Relaxed structures: Al0.5Ga0.5As0.75P0.25/Al0.3125Ga0.6875P0.6875Sb0.3125 on GaAs(001)

Each layer is strained to the substrate's lattice, and an alloy is one quasirandom cell.

A superlattice of the two layers (Al20As19Ga28P23Sb6), relaxed in r2SCAN:
96
Lattice="7.9917 0 0 0 7.9917 0 0 0 33.6492" pbc="T T T"
Al 7.986 3.994 0.519
Al 7.948 0.012 0.573
Al 4.043 0.135 0.733
Ga 4 3.879 0.668
As 1.961 0.029 2.029
P 6.033 0.033 2.019
As 1.959 3.97 2.02
As 6.03 3.974 2.009
Ga 6.036 1.964 3.421
Ga 1.995 5.993 3.425
Ga 6.002 6.037 3.361
Al 1.971 2.001 3.477
As 4.024 1.995 4.838
As 4.023 6.001 4.813
As 7.97 6.004 4.828
As 7.978 1.991 4.892
Ga 4.056 4.01 6.255
Ga 7.939 4.012 6.262
Ga 4.05 7.982 6.261
Al 7.947 7.978 6.279
As 1.999 4.01 7.639
P 6.001 4.009 7.641
As 2 7.979 7.638
P 5.999 7.98 7.643
Al 2.001 1.993 9.033
Al 5.998 2.001 8.954
Ga 6.031 5.991 8.994
Al 1.96 6 9.071
As 4.024 1.988 10.412
As 7.97 1.99 10.414
As 4.019 6.003 10.409
P 7.97 6.003 10.409
Ga 4.01 4.004 11.811
Al 7.983 4.043 11.772
Al 7.941 7.946 11.811
Al 4.055 7.984 11.846
As 1.992 4.008 13.205
As 6.004 4.008 13.216
As 1.998 7.977 13.192
P 6.002 7.976 13.211
Al 2.01 1.99 14.603
Ga 5.993 1.952 14.57
Ga 2.002 5.998 14.647
Ga 5.994 6.036 14.61
As 4.012 1.977 16.032
As 7.987 1.973 15.979
As 7.981 6.008 16.047
As 4.011 6.012 16.062
Ga 7.983 3.956 17.395
Al 4.015 0.007 17.504
Al 7.979 0.03 17.453
Ga 4.015 3.988 17.452
P 1.97 3.972 18.733
P 1.972 0.028 18.765
P 6.027 0.02 18.834
P 6.033 3.977 18.763
Al 1.872 5.987 20.014
Ga 1.976 2.011 20.12
Ga 6.125 5.955 20.097
Ga 6.019 2.04 20.173
P 3.967 2.047 21.444
P 0.031 2.021 21.519
P 0.042 5.958 21.509
Sb 3.976 5.963 21.533
Ga 0.015 7.983 22.798
Ga 3.997 0.192 22.851
Ga 0.124 3.985 22.928
Ga 3.866 3.819 23
Sb 2.005 0.038 24.45
Sb 5.996 0.046 24.449
P 1.999 3.919 24.447
Sb 5.991 3.946 24.455
Ga 2.124 5.839 25.849
Al 1.989 2.128 26.031
Al 5.797 5.986 26.021
Ga 6.021 2.005 26.149
P 0.036 2.03 27.414
P 3.974 2.024 27.413
Sb 0.021 5.976 27.389
P 3.922 5.963 27.432
Al 3.957 0.016 28.753
Al 0.029 0.165 28.839
Ga 3.985 3.979 28.807
Ga 0.003 3.857 28.877
P 5.985 0.047 30.086
P 5.991 3.954 30.149
P 2 0.058 30.151
P 1.993 3.949 30.182
Al 1.855 6.008 31.396
Ga 6.104 6.004 31.38
Ga 5.962 1.992 31.527
Ga 2.02 1.993 31.571
P 7.974 6.013 32.846
P 4.005 1.985 32.918
P 7.975 1.988 32.861
Sb 3.996 6.014 32.869
